Relaxed crystal structures

CaHfIr2 (P4/mmm), relaxed in r2SCAN:
{"group": "P4/mmm", "cell": {"a": 3.214, "c": 7.155}, "sites": [["Ca", "1a", 0, 0, 0], ["Hf", "1b", 0, 0, 0.5], ["Ir", "2h", 0.5, 0.5, 0.2836]]}

CaHfIr2 (P4/mmm), relaxed in PBEsol:
{"group": "P4/mmm", "cell": {"a": 3.194, "c": 7.12}, "sites": [["Ca", "1a", 0, 0, 0], ["Hf", "1b", 0, 0, 0.5], ["Ir", "2h", 0.5, 0.5, 0.2821]]}

HfPdCu2 (Pmmn), relaxed in r2SCAN:
{"group": "Pmmn", "origin": 2, "cell": {"a": 4.551, "b": 5.395, "c": 4.753}, "sites": [["Hf", "2a", 0.25, 0.25, 0.1481], ["Pd", "2b", 0.25, 0.75, 0.1681], ["Cu", "4e", 0.25, 0.5063, 0.6485]]}

CaHfIr2 (Fm-3m), relaxed in r2SCAN:
{"group": "Fm-3m", "cell": {"a": 6.581}, "sites": [["Ca", "4a", 0, 0, 0], ["Hf", "4b", 0.5, 0.5, 0.5], ["Ir", "8c", 0.25, 0.25, 0.25]]}
